Relaxed structures: CuAu(101) on Mo2N(001) (anti-anatase structure)

The metal film is strained to fit the substrate, and the learned potential PET-MAD placed it. DFT then relaxed the substrate's upper half and the film's two nearest planes, with the rest of the film rigid.

The strained film alone (16 Au and 16 Cu atoms), relaxed in r2SCAN+rVV10:
32
Lattice="4.2477 4.2477 0 -8.4955 4.2477 0 0 0 30.1908" pbc="T T F"
Au 0.298 1.818 18.092
Cu -2.34 2.323 18.112
Au -5.013 2.88 18.084
Au 2.424 3.936 18.089
Cu -0.207 4.452 18.099
Au -2.887 5.002 18.086
Cu -5.518 5.508 18.1
Cu -3.396 7.634 18.102
Cu -0.877 0.867 20.236
Cu 1.248 2.993 20.237
Au -1.412 3.526 20.237
Cu -4.059 4.051 20.232
Au -6.725 4.59 20.243
Au 0.71 5.652 20.238
Cu -1.936 6.175 20.233
Au -4.6 6.715 20.246
Au -0.065 2.179 22.374
Cu -2.719 2.709 22.374
Au -5.374 3.24 22.374
Au 2.059 4.302 22.374
Cu -0.595 4.833 22.374
Au -3.25 5.364 22.374
Cu -5.905 5.895 22.374
Cu -3.781 8.019 22.374
Cu -1.466 1.456 24.59
Cu 0.658 3.58 24.59
Au -1.997 4.111 24.59
Cu -4.652 4.642 24.59
Au -7.307 5.173 24.59
Au 0.127 6.235 24.59
Cu -2.528 6.766 24.59
Au -5.183 7.297 24.59

The substrate's slab alone (36 Mo and 18 N atoms), relaxed in r2SCAN+rVV10:
54
Lattice="4.2477 4.2477 0 -8.4955 4.2477 0 0 0 30.1908" pbc="T T F"
N -0.001 2.123 5.5
N -4.248 6.371 5.5
N -0.001 6.371 5.5
Mo -8.483 4.249 5.77
Mo -4.236 4.249 5.77
Mo 0.012 4.249 5.77
Mo -2.124 2.125 5.861
Mo 2.123 2.125 5.861
Mo -2.124 6.373 5.861
Mo -6.368 4.246 7.546
Mo -2.12 4.246 7.546
Mo 2.127 4.246 7.546
Mo -0.006 2.124 7.66
Mo -4.254 6.371 7.66
Mo -0.007 6.371 7.66
N -4.248 4.247 7.765
N -0.001 4.247 7.765
N 4.247 4.247 7.765
Mo -2.124 2.124 9.612
Mo 2.124 2.124 9.612
Mo -2.124 6.372 9.612
N -6.372 4.248 9.722
N -2.124 4.248 9.722
N 2.124 4.248 9.722
Mo 0 0 9.832
Mo -4.248 4.248 9.832
Mo 0 4.248 9.832
Mo -0.003 2.123 11.472
Mo -4.251 6.371 11.472
Mo -0.003 6.371 11.472
N -2.125 2.122 11.718
N -6.372 6.369 11.718
N -2.124 6.369 11.718
Mo -6.376 4.245 11.78
Mo -2.128 4.245 11.78
Mo 2.12 4.245 11.78
N -0.014 2.122 13.576
N -4.261 6.369 13.576
N -0.014 6.369 13.576
Mo -4.252 4.245 13.717
Mo -0.004 4.245 13.717
Mo 4.244 4.245 13.717
Mo -2.132 2.116 13.853
Mo 2.116 2.117 13.853
Mo -2.132 6.364 13.853
Mo -6.38 4.259 15.51
Mo -2.132 4.259 15.51
Mo 2.115 4.259 15.51
Mo -4.239 2.119 15.591
Mo 0.008 2.119 15.591
Mo -4.239 6.367 15.591
N -4.261 4.24 15.875
N -0.013 4.24 15.875
N 4.235 4.24 15.875

The strained film alone (16 Au and 16 Cu atoms), relaxed in r2SCAN+rVV10:
32
Lattice="4.2477 4.2477 0 -8.4955 4.2477 0 0 0 30.1908" pbc="T T F"
Au -0.455 1.222 18.166
Cu -3.079 1.723 18.218
Au 1.669 3.346 18.166
Cu -0.955 3.847 18.218
Au -3.64 4.408 18.166
Cu -6.265 4.909 18.218
Au -1.517 6.531 18.166
Cu -4.141 7.033 18.218
Cu 0.382 2.51 20.31
Cu -4.927 3.572 20.31
Cu 2.506 4.634 20.31
Cu -2.804 5.696 20.31
Au -2.271 3.038 20.352
Au -7.581 4.1 20.352
Au -0.147 5.162 20.352
Au -5.457 6.224 20.352
Au -0.848 1.617 22.472
Cu -3.502 2.148 22.472
Au 1.276 3.741 22.472
Cu -1.379 4.272 22.472
Au -4.033 4.803 22.472
Cu -6.688 5.334 22.472
Au -1.91 6.927 22.472
Cu -4.564 7.458 22.472
Cu -0.125 3.019 24.688
Au -2.78 3.55 24.688
Cu -5.435 4.081 24.688
Au -8.09 4.612 24.688
Cu 1.999 5.143 24.688
Au -0.656 5.674 24.688
Cu -3.311 6.205 24.688
Au -5.966 6.736 24.688
